Relaxed structures from a DFT study of C2H5 adsorbed on Mo/Si-terminated tetragonal MoSi2(110)

They can include metastable forms and reference structures, such as a clean host or a free molecule. Learned potentials proposed many of the starting structures, and made any amorphous part.

A slab (C2H5Mo28Si56), relaxed in rev-vdW-DF2 with the first 42 atoms held:
91
Lattice="12.0174 0 0 -6.0044 10.4182 0 0 0 25" pbc="T T F"
Si 10.746 0.245 6
Mo 8.155 0.744 6
Si 5.564 1.243 6
Si 3.021 1.733 6
Mo 0.43 2.232 6
Si 9.857 2.732 6
Si 7.314 3.222 6
Mo 4.723 3.721 6
Si 2.132 4.22 6
Si -0.411 4.71 6
Mo -3.002 5.209 6
Si 6.424 5.708 6
Si 3.881 6.198 6
Mo 1.29 6.697 6
Si -1.301 7.197 6
Si -3.844 7.686 6
Mo 5.583 8.186 6
Si 2.992 8.685 6
Si 0.449 9.175 6
Mo -2.142 9.674 6
Si -4.733 10.173 6
Mo 0 0 8.274
Si 9.426 0.499 8.274
Si 6.884 0.989 8.274
Mo 4.293 1.488 8.274
Si 1.702 1.988 8.274
Si -0.841 2.477 8.274
Mo 8.585 2.977 8.274
Si 5.994 3.476 8.274
Si 3.451 3.966 8.274
Mo 0.86 4.465 8.274
Si -1.731 4.964 8.274
Si 7.744 5.454 8.274
Mo 5.153 5.953 8.274
Si 2.562 6.452 8.274
Si 0.019 6.942 8.274
Mo -2.572 7.441 8.274
Si 6.854 7.941 8.274
Si 4.312 8.431 8.274
Mo 1.721 8.93 8.274
Si -0.871 9.429 8.274
Si -3.413 9.919 8.274
Mo 8.157 0.744 10.518
Mo 0.429 2.232 10.52
Mo 4.719 3.709 10.527
Mo 9.014 5.207 10.517
Mo 1.29 6.698 10.515
Mo 5.584 8.187 10.515
Mo -2.139 9.684 10.527
Si 10.745 0.245 10.574
Si 5.562 1.242 10.584
Si 3.021 1.732 10.586
Si 9.858 2.732 10.573
Si 7.315 3.222 10.566
Si 2.132 4.221 10.566
Si -0.411 4.709 10.57
Si 6.425 5.71 10.565
Si 3.88 6.202 10.564
Si -1.3 7.194 10.564
Si -3.845 7.684 10.564
Si 2.992 8.686 10.569
Si 0.449 9.175 10.568
Si -4.734 10.173 10.566
Mo 8.582 2.981 12.721
Mo 0.866 4.466 12.72
Mo 5.151 5.955 12.71
Mo -2.571 7.442 12.71
Mo 1.717 8.932 12.719
Mo -6.001 10.413 12.721
Si 9.397 0.506 12.845
Si 6.914 0.991 12.806
Mo 4.297 1.495 12.845
Si 1.67 1.991 12.815
Si -0.812 2.471 12.844
Si 5.976 3.503 12.817
Si 3.479 3.995 12.822
Si -1.751 4.962 12.824
Si 7.764 5.453 12.826
Si 2.542 6.455 12.824
Si 0.039 6.942 12.825
Si 6.834 7.942 12.823
Si 4.332 8.437 12.82
Si -0.894 9.408 12.828
Si -3.399 9.893 12.813
C 4.304 1.61 15.112
H 3.948 0.62 15.442
H 3.515 2.323 15.405
H 6.404 1.241 15.63
H 5.963 2.957 15.606
C 5.591 1.949 15.862
H 5.442 1.924 16.957

A slab (C2H5Mo28Si56), relaxed in rev-vdW-DF2 with the first 42 atoms held:
91
Lattice="12.0174 0 0 -6.0044 10.4182 0 0 0 25" pbc="T T F"
Si 10.746 0.245 6
Mo 8.155 0.744 6
Si 5.564 1.243 6
Si 3.021 1.733 6
Mo 0.43 2.232 6
Si 9.857 2.732 6
Si 7.314 3.222 6
Mo 4.723 3.721 6
Si 2.132 4.22 6
Si -0.411 4.71 6
Mo -3.002 5.209 6
Si 6.424 5.708 6
Si 3.881 6.198 6
Mo 1.29 6.697 6
Si -1.301 7.197 6
Si -3.844 7.686 6
Mo 5.583 8.186 6
Si 2.992 8.685 6
Si 0.449 9.175 6
Mo -2.142 9.674 6
Si -4.733 10.173 6
Mo 0 0 8.274
Si 9.426 0.499 8.274
Si 6.884 0.989 8.274
Mo 4.293 1.488 8.274
Si 1.702 1.988 8.274
Si -0.841 2.477 8.274
Mo 8.585 2.977 8.274
Si 5.994 3.476 8.274
Si 3.451 3.966 8.274
Mo 0.86 4.465 8.274
Si -1.731 4.964 8.274
Si 7.744 5.454 8.274
Mo 5.153 5.953 8.274
Si 2.562 6.452 8.274
Si 0.019 6.942 8.274
Mo -2.572 7.441 8.274
Si 6.854 7.941 8.274
Si 4.312 8.431 8.274
Mo 1.721 8.93 8.274
Si -0.871 9.429 8.274
Si -3.413 9.919 8.274
Mo 8.162 0.741 10.512
Mo 0.431 2.233 10.521
Mo 4.734 3.723 10.516
Mo -2.999 5.207 10.513
Mo 1.29 6.7 10.517
Mo 5.587 8.183 10.52
Mo -2.138 9.669 10.51
Si 10.75 0.247 10.566
Si 5.564 1.24 10.56
Si 3.029 1.745 10.579
Si 9.857 2.731 10.571
Si 7.308 3.221 10.569
Si 2.14 4.218 10.598
Si -0.416 4.711 10.559
Si 6.427 5.708 10.572
Si 3.889 6.185 10.576
Si -1.299 7.195 10.568
Si -3.846 7.686 10.57
Si 2.997 8.682 10.565
Si 0.45 9.176 10.571
Si -4.726 10.177 10.561
Mo 0.012 0.008 12.717
Mo 4.3 1.466 12.716
Mo 8.57 2.968 12.722
Mo 0.821 4.475 12.715
Mo 5.161 5.98 12.746
Mo -2.574 7.444 12.72
Mo 1.729 8.925 12.722
Si 9.406 0.501 12.815
Si 6.902 0.978 12.799
Si 1.705 2.022 12.818
Si -0.826 2.473 12.821
Si 5.933 3.473 12.807
Si -1.768 4.962 12.826
Si 7.771 5.45 12.815
Si 2.54 6.408 12.777
Si 0.039 6.952 12.818
Si 6.83 7.953 12.824
Si 4.336 8.459 12.809
Si -0.897 9.423 12.82
Si -3.396 9.916 12.805
Si 3.407 3.93 13.262
H 5.216 5.531 14.947
C 3.518 4.136 15.196
H 3.641 6.32 15.383
C 4.26 5.426 15.542
H 4.062 3.259 15.587
H 2.517 4.124 15.66
H 4.616 5.455 16.585

A slab (C2H5Mo28Si56), relaxed in rev-vdW-DF2 with the first 42 atoms held:
91
Lattice="12.0174 0 0 -6.0044 10.4182 0 0 0 25" pbc="T T F"
Si 10.746 0.245 6
Mo 8.155 0.744 6
Si 5.564 1.243 6
Si 3.021 1.733 6
Mo 0.43 2.232 6
Si 9.857 2.732 6
Si 7.314 3.222 6
Mo 4.723 3.721 6
Si 2.132 4.22 6
Si -0.411 4.71 6
Mo -3.002 5.209 6
Si 6.424 5.708 6
Si 3.881 6.198 6
Mo 1.29 6.697 6
Si -1.301 7.197 6
Si -3.844 7.686 6
Mo 5.583 8.186 6
Si 2.992 8.685 6
Si 0.449 9.175 6
Mo -2.142 9.674 6
Si -4.733 10.173 6
Mo 0 0 8.274
Si 9.426 0.499 8.274
Si 6.884 0.989 8.274
Mo 4.293 1.488 8.274
Si 1.702 1.988 8.274
Si -0.841 2.477 8.274
Mo 8.585 2.977 8.274
Si 5.994 3.476 8.274
Si 3.451 3.966 8.274
Mo 0.86 4.465 8.274
Si -1.731 4.964 8.274
Si 7.744 5.454 8.274
Mo 5.153 5.953 8.274
Si 2.562 6.452 8.274
Si 0.019 6.942 8.274
Mo -2.572 7.441 8.274
Si 6.854 7.941 8.274
Si 4.312 8.431 8.274
Mo 1.721 8.93 8.274
Si -0.871 9.429 8.274
Si -3.413 9.919 8.274
Mo 8.155 0.741 10.54
Mo 0.426 2.234 10.525
Mo 4.715 3.724 10.507
Mo -3.003 5.213 10.507
Mo 1.289 6.699 10.521
Mo 5.591 8.179 10.504
Mo -2.14 9.677 10.519
Si 10.741 0.24 10.584
Si 5.56 1.246 10.556
Si 3.014 1.736 10.568
Si 9.853 2.723 10.582
Si 7.312 3.229 10.558
Si 2.126 4.218 10.569
Si -0.417 4.709 10.565
Si 6.427 5.706 10.563
Si 3.876 6.199 10.567
Si -1.298 7.197 10.567
Si -3.84 7.689 10.568
Si 2.988 8.688 10.577
Si 0.448 9.175 10.585
Si -4.729 10.174 10.564
Mo 4.289 1.504 12.716
Mo 8.567 2.999 12.715
Mo 0.847 4.467 12.72
Mo 5.156 5.952 12.714
Mo -2.566 7.443 12.719
Mo -5.993 10.404 12.71
Si 6.86 1.048 12.767
Si 1.666 1.985 12.831
Si 5.962 3.49 12.801
Si 3.467 3.972 12.811
Si -1.761 4.968 12.808
Si 7.772 5.474 12.813
Si 2.541 6.444 12.833
Si 0.053 6.954 12.82
Si 6.843 7.932 12.813
Si 4.359 8.432 12.754
Mo 1.735 8.902 12.764
Si -3.38 9.925 12.834
Si -0.838 2.455 12.852
Si -0.89 9.437 12.851
Si 9.433 0.548 13.107
H 2.107 9.331 14.739
C 2.87 10.202 14.825
H 3.765 9.685 15.212
H 7.371 1.218 15.522
C 8.287 0.724 15.879
H 9.013 1.514 16.129
H 8.038 0.18 16.804

A slab (C2H5Mo28Si56), relaxed in rev-vdW-DF2 with the first 42 atoms held:
91
Lattice="12.0174 0 0 -6.0044 10.4182 0 0 0 25" pbc="T T F"
Si 10.746 0.245 6
Mo 8.155 0.744 6
Si 5.564 1.243 6
Si 3.021 1.733 6
Mo 0.43 2.232 6
Si 9.857 2.732 6
Si 7.314 3.222 6
Mo 4.723 3.721 6
Si 2.132 4.22 6
Si -0.411 4.71 6
Mo -3.002 5.209 6
Si 6.424 5.708 6
Si 3.881 6.198 6
Mo 1.29 6.697 6
Si -1.301 7.197 6
Si -3.844 7.686 6
Mo 5.583 8.186 6
Si 2.992 8.685 6
Si 0.449 9.175 6
Mo -2.142 9.674 6
Si -4.733 10.173 6
Mo 0 0 8.274
Si 9.426 0.499 8.274
Si 6.884 0.989 8.274
Mo 4.293 1.488 8.274
Si 1.702 1.988 8.274
Si -0.841 2.477 8.274
Mo 8.585 2.977 8.274
Si 5.994 3.476 8.274
Si 3.451 3.966 8.274
Mo 0.86 4.465 8.274
Si -1.731 4.964 8.274
Si 7.744 5.454 8.274
Mo 5.153 5.953 8.274
Si 2.562 6.452 8.274
Si 0.019 6.942 8.274
Mo -2.572 7.441 8.274
Si 6.854 7.941 8.274
Si 4.312 8.431 8.274
Mo 1.721 8.93 8.274
Si -0.871 9.429 8.274
Si -3.413 9.919 8.274
Mo 8.153 0.745 10.512
Mo 0.414 2.235 10.508
Mo 4.725 3.716 10.524
Mo 9.008 5.211 10.513
Mo 1.287 6.703 10.511
Mo 5.58 8.182 10.509
Mo -2.14 9.676 10.523
Si 10.746 0.244 10.567
Si 5.569 1.242 10.563
Si 3.01 1.736 10.61
Si 9.864 2.732 10.573
Si 7.316 3.221 10.573
Si 2.12 4.207 10.575
Si -0.413 4.712 10.564
Si 6.422 5.707 10.564
Si 3.876 6.195 10.561
Si -1.301 7.195 10.572
Si -3.847 7.689 10.562
Si 2.995 8.687 10.568
Si 0.447 9.178 10.57
Si -4.74 10.189 10.573
Mo 4.33 1.486 12.742
Mo 8.599 2.98 12.726
Mo 0.854 4.486 12.717
Mo 5.146 5.947 12.715
Mo -2.582 7.449 12.721
Mo 1.724 8.931 12.72
Mo 6.006 10.392 12.724
Si 9.404 0.506 12.807
Si 6.915 0.992 12.82
Si -0.75 2.458 12.85
Si 5.985 3.493 12.823
Si 3.439 3.936 12.788
Si -1.753 4.975 12.8
Si 7.763 5.451 12.815
Si 2.547 6.455 12.806
Si 0.047 6.943 12.824
Si 6.836 7.926 12.805
Si 4.336 8.425 12.814
Si -0.895 9.405 12.817
Si -3.418 9.96 12.784
Si 1.662 1.988 13.345
H 4.22 1.778 14.961
C 2.039 2.025 15.251
H 3.356 0.285 15.506
H 2.044 3.093 15.535
C 3.379 1.379 15.6
H 1.218 1.553 15.817
H 3.715 1.623 16.622

A slab (C2H5Mo28Si56), relaxed in rev-vdW-DF2 with the first 42 atoms held:
91
Lattice="12.0174 0 0 -6.0044 10.4182 0 0 0 25" pbc="T T F"
Si 10.746 0.245 6
Mo 8.155 0.744 6
Si 5.564 1.243 6
Si 3.021 1.733 6
Mo 0.43 2.232 6
Si 9.857 2.732 6
Si 7.314 3.222 6
Mo 4.723 3.721 6
Si 2.132 4.22 6
Si -0.411 4.71 6
Mo -3.002 5.209 6
Si 6.424 5.708 6
Si 3.881 6.198 6
Mo 1.29 6.697 6
Si -1.301 7.197 6
Si -3.844 7.686 6
Mo 5.583 8.186 6
Si 2.992 8.685 6
Si 0.449 9.175 6
Mo -2.142 9.674 6
Si -4.733 10.173 6
Mo 0 0 8.274
Si 9.426 0.499 8.274
Si 6.884 0.989 8.274
Mo 4.293 1.488 8.274
Si 1.702 1.988 8.274
Si -0.841 2.477 8.274
Mo 8.585 2.977 8.274
Si 5.994 3.476 8.274
Si 3.451 3.966 8.274
Mo 0.86 4.465 8.274
Si -1.731 4.964 8.274
Si 7.744 5.454 8.274
Mo 5.153 5.953 8.274
Si 2.562 6.452 8.274
Si 0.019 6.942 8.274
Mo -2.572 7.441 8.274
Si 6.854 7.941 8.274
Si 4.312 8.431 8.274
Mo 1.721 8.93 8.274
Si -0.871 9.429 8.274
Si -3.413 9.919 8.274
Mo 8.153 0.745 10.518
Mo 0.427 2.222 10.527
Mo 4.722 3.719 10.515
Mo -3.002 5.208 10.515
Mo 1.292 6.7 10.517
Mo 5.586 8.198 10.528
Mo -2.141 9.674 10.521
Si 10.749 0.246 10.583
Si 5.565 1.244 10.574
Si 3.022 1.734 10.565
Si 9.857 2.732 10.568
Si 7.313 3.221 10.569
Si 2.133 4.223 10.564
Si -0.412 4.713 10.565
Si 6.425 5.705 10.564
Si 3.881 6.197 10.565
Si -1.3 7.197 10.571
Si -3.843 7.686 10.565
Si 2.991 8.685 10.567
Si 0.448 9.175 10.573
Si -4.732 10.174 10.586
Mo 4.289 1.494 12.721
Mo 8.588 2.974 12.719
Mo 0.859 4.466 12.71
Mo 5.155 5.951 12.71
Mo -2.578 7.441 12.72
Mo 1.724 8.927 12.721
Si 9.395 0.499 12.802
Si 6.913 0.983 12.845
Si 1.688 2.016 12.81
Si -0.817 2.497 12.831
Si 5.974 3.47 12.82
Si 3.472 3.966 12.824
Si -1.751 4.964 12.825
Si 7.765 5.451 12.825
Si 2.542 6.455 12.826
Si 0.04 6.945 12.824
Si 6.829 7.91 12.818
Si 4.331 8.405 12.822
Si -0.9 9.436 12.845
Si -3.383 9.916 12.816
Mo 6.009 10.414 12.845
C 5.992 10.329 15.114
H 0.482 0.837 15.438
H -5.354 9.506 15.412
H 9.967 0.586 15.612
H 4.156 9.243 15.623
C 4.667 10.192 15.862
H 4.812 10.217 16.957
